Relaxed structures from a DFT study of Zn on Hf's site near the interface of amorphous HfO2 on amorphous In3GaZn2O8

They can include metastable forms and reference structures, such as a clean host or a free molecule. Learned potentials proposed many of the starting structures, and made any amorphous part.

A periodic cell (Ga10Hf39In30O160Zn21, charge -1, net moment 1 μB), relaxed in r2SCAN:
260
Lattice="11 0 0 0 11 0 0 0 26.6804" pbc="T T T"
In 1.709 9.221 0.243
O 4.33 5.735 0.312
O 5.038 0.017 0.529
O 3.458 8.248 0.723
Ga 0.858 4.042 0.759
O 10.514 5.348 0.896
In 9.627 1.791 0.952
Zn 5.033 1.879 1.075
O 0.395 7.753 1.118
O 7.003 5.279 1.403
Zn 6.9 7.364 1.41
O 7.419 9.6 1.466
O 8.851 7.296 1.581
In 9.607 9.351 1.781
O 0.593 2.584 1.944
In 4.863 9.48 1.934
O 0.699 10.182 1.902
In 1.885 0.92 1.986
O 1.942 5.029 1.992
In 3.651 6.495 2.094
Zn 7.203 0.404 2.174
In 8.877 5.226 2.326
O 3.56 2.141 2.431
Zn 5.907 4.104 2.41
Ga 0.724 6.429 2.399
O 9.222 0.37 2.479
O 6.414 2.259 2.494
O 9.136 3.165 2.767
O 5.38 7.587 2.761
O 3.13 10.385 2.942
Zn 3.023 3.783 3.304
O 2.105 7.31 3.299
O 4.598 5.001 3.455
O 5.796 10.694 3.513
O 10.501 5.886 3.659
In 1.533 9.223 3.698
Zn 4.252 0.831 3.825
O 10.256 9.058 3.885
Zn 7.72 2.396 3.954
In 10.986 3.361 3.988
O 7.884 5.602 4.234
O 0.68 1.249 4.272
In 9.935 0.098 4.508
In 5.763 6.558 4.654
In 9.23 7.348 4.663
O 1.851 3.921 4.803
O 7.276 8.076 4.89
O 8.003 0.677 4.955
In 6.635 9.935 5.302
O 3.496 1.329 5.479
O 9.788 3.646 5.648
O 7.041 3.082 5.674
O 3.831 6.903 5.679
O 1.838 9.29 5.758
Ga 8.08 4.634 5.851
In 1.534 1.145 6.227
In 2.6 5.256 6.215
O 4.738 9.705 6.322
O 6.307 5.499 6.367
O 10.644 0.03 6.523
O 9.896 7.92 6.547
Ga 3.348 8.464 6.523
Ga 4.257 0.409 6.898
Zn 5.492 3.589 6.876
In 7.623 1.422 6.961
Zn 0.307 9.165 6.977
O 7.438 10.348 7.205
O 5.559 1.573 7.421
O 8.809 5.307 7.446
O 3.815 4.234 7.506
O 1.006 5.526 7.473
In 10.567 3.973 7.67
O 2.729 0.299 7.894
O 0.846 2.251 7.92
Ga 9.139 7.045 7.938
O 9.067 2.323 8.092
Zn 6.36 6.061 8.177
O 2.835 8.095 8.264
In 10.308 0.578 8.568
O 6.327 4.082 8.812
O 7.534 7.552 8.752
O 0.491 9.759 8.86
Zn 1.464 6.724 8.969
In 7.019 9.671 9.097
O 10.411 7.016 9.281
Zn 5.41 1.317 9.43
Zn 2.124 1.947 9.355
In 2.635 9.802 9.52
In 4.302 4.472 9.56
O 4.972 10.386 9.595
O 7.279 1.207 9.724
O 9.047 10.033 9.732
In 8.007 3.354 9.771
O 10.035 4.24 9.803
O 5.266 6.437 9.826
O 3.978 2.452 9.889
O 2.637 5.651 10.239
Ga 10.505 8.797 10.256
O 10.423 1.207 10.525
O 2.301 0.464 10.737
O 1.327 8.021 10.71
Ga 9.796 5.908 10.784
In 7.002 7.063 11.021
In 3.746 7.202 11.113
O 1.647 2.978 11.187
O 8.001 5.26 11.181
O 6.649 9.1 11.174
In 8.527 0.56 11.267
O 9.168 7.666 11.326
In 10.599 3.038 11.604
O 3.543 9.169 11.582
Ga 5.151 10.139 11.574
O 8.486 2.696 11.793
Zn 0.76 0.392 11.858
In 3.55 1.938 11.934
O 4.05 4.089 12.107
In 2.018 4.802 12.125
O 10.796 9.699 12.079
O 5.428 0.914 12.226
O 10.853 5.243 12.193
O 5.378 6.78 12.538
In 1.33 8.351 12.79
Zn 8.066 4.226 12.936
In 9.123 8.79 13.106
O 8.081 10.701 13.07
O 10.818 1.523 13.158
O 2.59 6.61 13.179
Ga 4.978 5.123 13.278
O 2.606 1.021 13.573
O 5.216 9.877 13.662
O 6.408 4.149 13.828
O 10.701 7.505 13.887
O 1.214 3.942 13.969
O 7.717 7.629 14.006
Zn 5.881 8.068 13.983
Hf 6.347 0.471 14.228
Zn 3.389 10.389 14.334
Hf 10.96 5.593 14.417
O 9.187 4.608 14.467
Zn 9.756 0.753 14.674
Hf 1.178 2.04 14.716
O 2.234 8.803 14.657
O 4.322 5.338 15.017
O 5.212 1.99 15.106
Hf 3.13 7.027 15.348
O 8.05 0.54 15.402
O 0.473 10.992 15.376
Zn 8.281 6.73 15.577
O 10.405 2.468 15.661
O 4.891 8.017 15.654
Hf 5.828 3.953 15.807
O 1.484 5.944 15.835
O 2.459 2.415 16.238
O 5.825 10.805 16.155
O 9.986 5.965 16.317
O 3.114 10.767 16.271
O 7.482 2.877 16.436
Hf 9.277 3.885 16.522
O 6.967 5.499 16.455
Hf 1.361 9.785 16.671
Hf 4.339 1.247 16.863
O 7.639 8.077 16.93
Hf 5.809 8.995 17.173
Hf 7.803 0.992 17.348
O 2.528 7.885 17.259
O 10.822 8.356 17.323
O 4.649 3.453 17.36
O 0.149 4.098 17.608
O 9.495 10.782 17.638
Hf 0.677 6.49 17.685
Hf 2.047 3.358 17.938
O 5.956 1.325 18.325
O 9.265 2.165 18.258
Hf 9.044 8.873 18.274
O 8.581 4.688 18.375
Hf 7.031 6.12 18.411
O 5.311 7.45 18.413
O 4.484 9.958 18.516
O 7.228 10.093 18.496
O 1.3 10.728 18.458
O 3.378 1.9 18.685
O 2.222 5.222 18.706
Hf 10.494 0.619 19.237
O 0.928 2.174 19.167
O 5.917 4.905 19.379
O 10.747 5.868 19.42
O 8.325 7.336 19.376
Hf 3.583 8.191 19.356
Hf 5.264 3.052 19.461
Hf 10.114 3.756 19.501
O 1.473 7.761 19.651
O 10.03 9.569 19.939
Hf 5.905 10.697 20.036
Hf 2.509 0.693 20.098
O 6.888 2.572 20.496
Hf 1.479 5.825 20.646
O 4.558 1.063 20.735
O 9.824 2.007 20.731
O 3.581 6.637 20.661
O 2.703 9.715 20.719
O 8.736 4.679 20.765
Zn 9.336 6.595 20.922
O 5.07 9.043 20.89
O 0.636 0.214 21.009
O 4.244 3.685 21.123
O 0.514 4.002 21.069
Hf 0.667 9.054 21.166
O 7.327 10.62 21.392
O 2.317 1.913 21.746
O 0.143 7.032 21.829
Hf 0.329 2.128 22.106
Hf 7.562 3.519 22.065
O 8.092 7.532 22.127
Hf 4.362 5.488 22.181
O 6.355 5.168 22.364
O 2.248 5.621 22.532
Hf 3.893 9.127 22.581
Hf 8.196 9.432 22.649
Hf 4.175 2.148 22.651
O 1.955 8.591 22.824
O 10.215 9.411 22.773
O 4.209 0.024 23.11
O 8.712 5.082 23.167
O 6.231 2.368 23.27
O 8.951 2.492 23.337
O 4.765 7.353 23.256
O 4.032 4.042 23.61
O 0.62 0.641 23.736
Hf 7.284 6.508 23.72
O 0.478 3.216 23.844
Hf 1.314 6.866 23.773
O 7.245 8.589 24.266
O 8.595 10.839 24.288
O 3.237 1.82 24.567
Hf 9.755 4.124 24.586
Hf 7.547 1.654 24.694
Hf 10.503 10.216 24.672
O 6.135 0.155 24.934
O 10.911 5.877 24.863
O 3.741 9.188 24.852
O 5.752 5.77 24.982
O 2.781 6.305 25.034
O 0.57 8.467 25.229
Hf 4.137 0.099 25.259
Hf 1.201 1.843 25.287
O 8.404 6.218 25.48
Hf 4.483 7.353 25.547
O 8.094 3.412 25.588
Hf 3.864 4.305 25.581
Hf 7.294 9.823 26.046
O 10.844 0.512 26.205
O 10.646 3.054 26.234
O 9.293 9.092 26.217
O 2.194 3.474 26.301
Zn 6.797 4.678 26.259
Hf 10.028 7.066 26.333
O 5.296 3.152 26.36
O 2.382 0.287 26.51
O 6.005 8.279 26.574
O 7.926 0.889 26.675

A periodic cell (Ga10Hf39In30O160Zn21), relaxed in r2SCAN:
260
Lattice="11 0 0 0 11 0 0 0 26.6804" pbc="T T T"
In 1.728 9.19 0.232
O 4.337 5.696 0.312
O 5.051 10.992 0.522
Ga 0.839 4.041 0.731
O 3.486 8.226 0.709
O 10.463 5.308 0.834
In 9.641 1.777 0.96
Zn 5.043 1.86 1.077
O 0.429 7.687 1.056
O 7.004 5.264 1.394
Zn 6.899 7.354 1.426
O 8.854 7.272 1.464
O 7.443 9.603 1.467
In 9.61 9.333 1.762
O 0.58 2.559 1.89
In 4.855 9.475 1.945
O 0.7 10.135 1.878
In 1.876 0.896 1.972
O 1.92 5.015 1.972
In 3.658 6.471 2.087
Zn 7.215 0.384 2.231
In 8.881 5.224 2.312
O 3.552 2.123 2.415
Zn 5.925 4.098 2.444
Ga 0.739 6.427 2.398
O 9.236 0.355 2.479
O 6.424 2.251 2.488
O 9.144 3.16 2.76
O 5.382 7.577 2.754
O 3.119 10.374 2.935
Zn 3.022 3.763 3.295
O 2.118 7.311 3.279
O 4.591 4.992 3.455
O 5.785 10.682 3.519
O 10.487 5.91 3.627
In 1.529 9.214 3.708
Zn 4.237 0.822 3.829
O 10.25 9.037 3.864
Zn 7.732 2.401 3.958
In 10.985 3.336 3.981
O 7.88 5.603 4.217
O 0.681 1.234 4.251
In 9.932 0.079 4.513
In 5.754 6.565 4.662
In 9.228 7.342 4.685
O 1.841 3.927 4.78
O 8 0.672 4.947
O 7.273 8.08 4.874
In 6.63 9.933 5.319
O 3.487 1.328 5.478
O 9.786 3.649 5.634
O 7.039 3.085 5.667
O 3.823 6.907 5.676
Ga 8.077 4.637 5.844
O 1.832 9.284 5.761
In 1.527 1.144 6.229
In 2.592 5.254 6.212
O 4.731 9.708 6.327
O 6.309 5.504 6.363
O 10.643 0.034 6.52
Ga 3.345 8.464 6.534
O 9.892 7.937 6.554
Ga 4.252 0.414 6.905
Zn 5.491 3.593 6.88
In 7.621 1.429 6.961
Zn 0.31 9.171 6.995
O 7.44 10.355 7.21
O 5.556 1.58 7.417
O 8.815 5.321 7.427
O 3.812 4.24 7.502
O 1 5.532 7.465
In 10.561 3.979 7.669
O 2.721 0.303 7.895
O 0.84 2.257 7.917
Ga 9.138 7.054 7.944
O 9.064 2.332 8.09
Zn 6.36 6.068 8.178
O 2.823 8.105 8.272
In 10.301 0.588 8.575
O 6.324 4.093 8.808
O 7.531 7.559 8.752
O 0.484 9.772 8.87
Zn 1.453 6.729 8.97
In 7.016 9.678 9.103
O 10.409 7.025 9.285
Zn 5.407 1.334 9.432
Zn 2.115 1.963 9.361
In 2.625 9.818 9.529
In 4.295 4.485 9.558
O 4.969 10.403 9.592
O 7.276 1.229 9.729
O 9.04 10.046 9.741
In 8 3.367 9.779
O 10.027 4.253 9.802
O 5.261 6.446 9.822
O 3.971 2.466 9.889
O 2.629 5.667 10.24
Ga 10.498 8.808 10.268
O 10.416 1.217 10.534
O 2.291 0.481 10.745
O 1.312 8.031 10.726
Ga 9.791 5.92 10.792
In 6.995 7.072 11.026
In 3.741 7.22 11.102
O 1.641 2.999 11.188
O 7.997 5.272 11.184
O 6.636 9.107 11.173
In 8.518 0.576 11.273
O 9.167 7.68 11.33
In 10.594 3.053 11.599
O 3.535 9.185 11.577
Ga 5.143 10.155 11.57
O 8.482 2.713 11.807
Zn 0.751 0.407 11.873
In 3.541 1.956 11.937
O 4.039 4.104 12.115
In 2.009 4.824 12.127
O 10.788 9.715 12.101
O 5.421 0.93 12.229
O 10.839 5.251 12.208
O 5.362 6.79 12.533
In 1.315 8.355 12.805
Zn 8.074 4.249 12.947
In 9.114 8.802 13.114
O 8.056 10.708 13.07
O 10.818 1.554 13.173
O 2.583 6.627 13.202
Ga 4.971 5.137 13.281
O 2.603 1.05 13.587
O 5.201 9.89 13.655
O 6.407 4.172 13.832
O 10.689 7.509 13.912
O 1.224 3.975 13.977
O 7.702 7.632 13.991
Zn 5.87 8.084 13.967
Hf 6.347 0.478 14.215
Zn 3.379 10.405 14.325
Hf 10.949 5.597 14.443
O 9.147 4.679 14.505
Zn 9.755 0.826 14.695
Hf 1.176 2.081 14.725
O 2.216 8.824 14.679
O 4.331 5.351 15.031
O 5.224 2.013 15.114
O 0.469 0.047 15.4
O 8.052 0.573 15.403
Hf 3.126 7.034 15.352
Zn 8.283 6.724 15.552
O 4.889 8.024 15.645
O 10.41 2.56 15.672
Hf 5.836 3.967 15.802
O 1.482 5.95 15.866
O 5.822 10.806 16.139
O 2.47 2.452 16.247
O 3.115 10.789 16.271
O 9.991 5.979 16.371
O 7.478 2.889 16.472
O 7.025 5.472 16.491
Hf 9.246 3.933 16.592
Hf 1.36 9.81 16.654
Hf 4.344 1.259 16.846
O 7.659 8.1 16.896
Hf 5.826 8.992 17.152
Hf 7.813 1.008 17.349
O 2.546 7.891 17.273
O 10.843 8.375 17.315
O 4.673 3.488 17.382
O 9.515 10.796 17.631
O 0.138 4.113 17.679
Hf 0.687 6.514 17.703
Hf 2.046 3.373 17.949
Hf 9.054 8.892 18.239
O 5.947 1.322 18.305
O 9.284 2.169 18.272
Hf 7.045 6.096 18.437
O 5.333 7.44 18.398
O 8.592 4.664 18.522
O 4.499 9.949 18.508
O 7.244 10.106 18.48
O 1.307 10.744 18.459
O 3.382 1.922 18.684
O 2.231 5.239 18.714
Hf 10.498 0.629 19.234
O 0.921 2.18 19.175
O 8.328 7.354 19.348
Hf 3.6 8.187 19.324
Hf 5.266 3.046 19.43
Hf 10.146 3.783 19.532
O 5.941 4.91 19.465
O 10.74 5.887 19.474
O 1.486 7.764 19.648
O 10.051 9.552 19.929
Hf 5.922 10.699 20.016
Hf 2.521 0.682 20.076
O 6.939 2.53 20.42
O 4.577 1.064 20.718
Hf 1.52 5.835 20.652
O 3.617 6.647 20.659
O 2.732 9.716 20.707
O 9.816 2.062 20.758
Zn 9.421 6.77 20.857
O 5.113 9.047 20.881
O 0.641 0.224 21.001
O 4.284 3.657 21.123
O 0.596 4.004 21.056
Hf 0.706 9.07 21.165
O 8.904 4.835 21.373
O 7.357 10.665 21.373
O 2.339 1.899 21.729
O 0.199 7.055 21.849
Hf 7.504 3.371 22.037
Hf 0.362 2.148 22.091
Hf 4.413 5.459 22.145
O 8.091 7.579 22.082
O 6.425 5.095 22.413
O 2.315 5.62 22.524
Hf 4.165 2.119 22.645
Hf 3.951 9.1 22.569
Hf 8.21 9.475 22.632
O 8.968 5.139 22.835
O 2.012 8.591 22.821
O 10.228 9.422 22.761
O 4.221 0.004 23.1
O 6.228 2.299 23.243
O 4.904 7.316 23.218
O 8.927 2.529 23.346
O 4.076 4.03 23.601
Hf 7.232 6.58 23.65
O 0.627 0.637 23.721
O 0.482 3.214 23.825
Hf 1.36 6.859 23.762
O 7.238 8.614 24.242
O 8.61 10.857 24.279
O 3.235 1.804 24.557
Hf 9.762 4.139 24.599
Hf 7.552 1.65 24.719
Hf 10.514 10.209 24.661
O 3.81 9.153 24.828
O 6.144 0.157 24.938
O 0.021 5.825 24.883
O 5.813 5.792 25.015
O 2.843 6.292 25.005
O 8.553 6.106 25.157
O 0.582 8.448 25.207
Hf 4.144 0.077 25.25
Hf 1.198 1.828 25.268
O 8.066 3.454 25.543
Hf 3.843 4.289 25.562
Hf 4.524 7.332 25.567
Hf 7.3 9.827 26.052
O 10.852 0.501 26.199
O 10.61 3.042 26.172
O 9.294 9.069 26.175
O 5.279 3.112 26.328
O 2.17 3.47 26.274
Zn 6.728 4.616 26.279
Hf 10.057 7.049 26.285
O 2.391 0.252 26.49
O 6.05 8.265 26.573
O 7.942 0.903 26.667

A periodic cell (Ga10Hf39In30O160Zn21), relaxed in r2SCAN:
260
Lattice="11 0 0 0 11 0 0 0 26.6804" pbc="T T T"
O 7.897 0.855 0.031
In 1.683 9.232 0.242
O 4.283 5.726 0.33
O 5.031 0.01 0.533
O 3.429 8.248 0.731
Ga 0.872 4.06 0.756
In 9.609 1.821 0.939
O 10.498 5.36 0.881
Zn 5.007 1.878 1.066
O 0.348 7.786 1.133
O 6.99 5.308 1.404
Zn 6.905 7.391 1.394
O 7.394 9.571 1.467
O 8.841 7.319 1.653
In 9.617 9.367 1.781
O 0.578 2.609 1.948
In 4.832 9.482 1.942
O 0.699 10.204 1.908
In 1.866 0.941 2.007
O 1.923 5.045 2.003
Zn 7.181 0.412 2.106
In 3.633 6.497 2.116
In 8.866 5.226 2.328
O 3.55 2.152 2.424
Zn 5.89 4.109 2.372
Ga 0.703 6.448 2.394
O 9.195 0.376 2.464
O 6.396 2.262 2.488
O 9.116 3.167 2.763
O 5.37 7.592 2.751
O 3.126 10.401 2.954
Zn 3.019 3.788 3.311
O 2.083 7.324 3.3
O 4.598 4.999 3.454
O 5.804 10.709 3.485
O 10.493 5.878 3.657
In 1.525 9.239 3.706
Zn 4.261 0.848 3.816
Zn 7.694 2.391 3.946
O 10.254 9.08 3.889
In 10.983 3.383 3.977
O 7.879 5.607 4.239
O 0.68 1.258 4.256
In 9.927 0.119 4.499
In 5.766 6.559 4.644
In 9.222 7.364 4.642
O 1.85 3.922 4.81
O 7.266 8.08 4.891
O 7.996 0.688 4.956
In 6.635 9.947 5.285
O 3.499 1.351 5.467
O 9.796 3.65 5.647
O 7.051 3.087 5.682
O 3.836 6.914 5.666
Ga 8.097 4.635 5.846
O 1.841 9.305 5.763
In 1.536 1.157 6.214
In 2.611 5.268 6.205
O 4.737 9.724 6.299
O 6.298 5.492 6.366
O 10.644 0.048 6.514
O 9.899 7.922 6.53
Ga 3.354 8.476 6.515
Ga 4.259 0.425 6.883
Zn 5.505 3.598 6.864
In 7.635 1.421 6.97
Zn 0.298 9.178 6.963
O 7.429 10.352 7.196
O 5.561 1.592 7.408
O 8.81 5.311 7.444
O 3.832 4.242 7.496
O 1.024 5.53 7.473
In 10.58 3.981 7.666
O 2.736 0.315 7.887
O 0.855 2.259 7.915
Ga 9.149 7.052 7.926
O 9.082 2.33 8.092
Zn 6.373 6.069 8.173
O 2.854 8.101 8.259
In 10.33 0.592 8.568
O 7.545 7.557 8.746
O 6.335 4.09 8.803
O 0.501 9.768 8.848
Zn 1.476 6.736 8.964
In 7.029 9.675 9.089
Zn 2.139 1.945 9.343
O 10.422 7.027 9.269
Zn 5.416 1.321 9.417
In 2.644 9.809 9.508
In 4.315 4.478 9.557
O 4.976 10.391 9.588
O 7.285 1.216 9.701
O 9.057 10.046 9.724
In 8.018 3.37 9.757
O 10.051 4.251 9.796
O 5.28 6.441 9.821
O 3.986 2.457 9.877
O 2.648 5.658 10.232
Ga 10.518 8.81 10.247
O 10.442 1.21 10.536
O 2.309 0.466 10.731
O 1.335 8.029 10.701
Ga 9.814 5.922 10.775
In 7.017 7.073 11.013
In 3.761 7.21 11.098
O 1.656 2.972 11.193
O 8.02 5.273 11.173
O 6.657 9.108 11.165
In 8.528 0.572 11.25
O 9.187 7.681 11.318
In 10.606 3.054 11.594
O 3.551 9.172 11.585
Ga 5.158 10.144 11.563
O 8.496 2.704 11.772
Zn 0.778 0.416 11.87
In 3.569 1.942 11.922
O 4.064 4.094 12.087
In 2.034 4.804 12.115
O 10.82 9.717 12.082
O 5.439 0.914 12.218
O 10.871 5.25 12.183
O 5.391 6.783 12.53
In 1.344 8.356 12.783
Zn 8.075 4.231 12.917
In 9.142 8.808 13.097
O 8.088 10.713 13.053
O 10.814 1.544 13.176
O 2.594 6.61 13.18
Ga 4.997 5.121 13.26
O 2.607 1.014 13.554
O 5.228 9.883 13.664
O 6.415 4.125 13.799
O 10.711 7.508 13.878
O 1.234 3.939 13.965
O 7.73 7.659 14.001
Zn 5.888 8.07 13.973
Hf 6.363 0.469 14.219
Zn 3.402 10.386 14.33
O 9.214 4.587 14.441
Hf 10.979 5.594 14.403
Zn 9.773 0.759 14.683
Hf 1.219 2.039 14.714
O 2.245 8.803 14.656
O 4.33 5.327 14.998
O 5.208 1.977 15.088
Hf 3.14 7.014 15.331
O 0.495 0.008 15.378
O 8.072 0.513 15.395
Zn 8.298 6.745 15.552
O 4.897 8.011 15.643
O 10.429 2.471 15.682
Hf 5.834 3.942 15.782
O 1.489 5.946 15.834
O 5.854 10.81 16.169
O 2.465 2.429 16.25
O 9.992 5.969 16.294
O 3.129 10.775 16.265
O 7.486 2.851 16.408
O 6.989 5.485 16.393
Hf 9.251 3.91 16.505
Hf 1.378 9.777 16.662
Hf 4.357 1.253 16.862
O 7.634 8.033 16.953
Hf 5.804 8.981 17.171
Hf 7.796 0.967 17.34
O 2.535 7.877 17.255
O 10.823 8.357 17.31
O 4.695 3.425 17.352
O 0.12 4.084 17.627
O 9.496 10.773 17.642
Hf 0.692 6.504 17.679
Hf 2.01 3.339 17.96
O 5.97 1.304 18.345
O 9.231 2.151 18.28
O 8.591 4.695 18.307
Hf 9.05 8.865 18.277
Hf 7.062 6.116 18.357
O 5.309 7.424 18.403
O 4.481 9.93 18.517
O 7.228 10.061 18.486
O 1.317 10.677 18.461
O 3.391 1.898 18.686
O 2.208 5.216 18.687
O 0.936 2.101 19.146
Hf 10.495 0.599 19.249
O 5.965 4.872 19.326
Hf 3.575 8.159 19.343
O 10.71 5.856 19.4
O 8.328 7.314 19.384
Hf 5.263 3.027 19.46
Hf 10.012 3.743 19.545
O 1.457 7.731 19.629
O 10.025 9.546 19.943
Hf 5.908 10.656 20.034
Hf 2.526 0.653 20.073
O 6.893 2.637 20.524
Hf 1.466 5.795 20.645
O 4.593 1.052 20.728
O 9.849 1.958 20.741
O 3.562 6.612 20.658
O 2.715 9.674 20.71
O 8.84 4.622 20.918
Zn 9.302 6.547 20.928
O 5.081 9.014 20.903
O 0.662 0.179 21.004
O 0.576 3.954 21.002
O 4.248 3.688 21.115
Hf 0.67 9.033 21.16
O 7.36 10.622 21.352
O 2.349 1.877 21.721
O 0.122 7.007 21.805
Hf 0.376 2.107 22.084
Hf 7.569 3.629 22.11
Hf 4.331 5.479 22.193
O 8.123 7.519 22.16
O 6.322 5.252 22.311
O 2.213 5.618 22.538
Hf 4.195 2.135 22.646
Hf 3.889 9.108 22.585
Hf 8.217 9.444 22.627
O 1.947 8.56 22.814
O 10.23 9.415 22.775
O 4.213 0.004 23.104
O 6.225 2.392 23.297
O 4.779 7.349 23.287
O 8.931 2.522 23.364
O 8.515 5.084 23.448
O 4.007 4.026 23.603
O 0.636 0.638 23.739
O 0.504 3.204 23.818
Hf 7.177 6.58 23.757
Hf 1.268 6.862 23.777
O 7.208 8.663 24.226
O 8.589 10.87 24.278
O 3.256 1.81 24.564
Hf 9.783 4.053 24.588
Hf 7.524 1.677 24.715
Hf 10.492 10.234 24.675
O 10.806 5.895 24.836
O 6.124 0.171 24.94
O 3.706 9.179 24.857
O 5.685 5.725 24.998
O 2.731 6.31 25.035
O 0.548 8.473 25.228
Hf 4.13 0.085 25.259
Hf 1.228 1.837 25.293
Hf 3.905 4.281 25.584
O 8.246 6.421 25.614
Hf 4.419 7.344 25.579
O 8.158 3.37 25.708
Hf 7.279 9.823 26.025
O 10.837 0.531 26.207
O 10.69 3.058 26.23
Zn 6.872 4.727 26.238
O 9.282 9.127 26.229
O 2.22 3.47 26.314
Hf 9.981 7.079 26.333
O 5.338 3.135 26.353
O 2.377 0.293 26.51
O 5.984 8.278 26.547
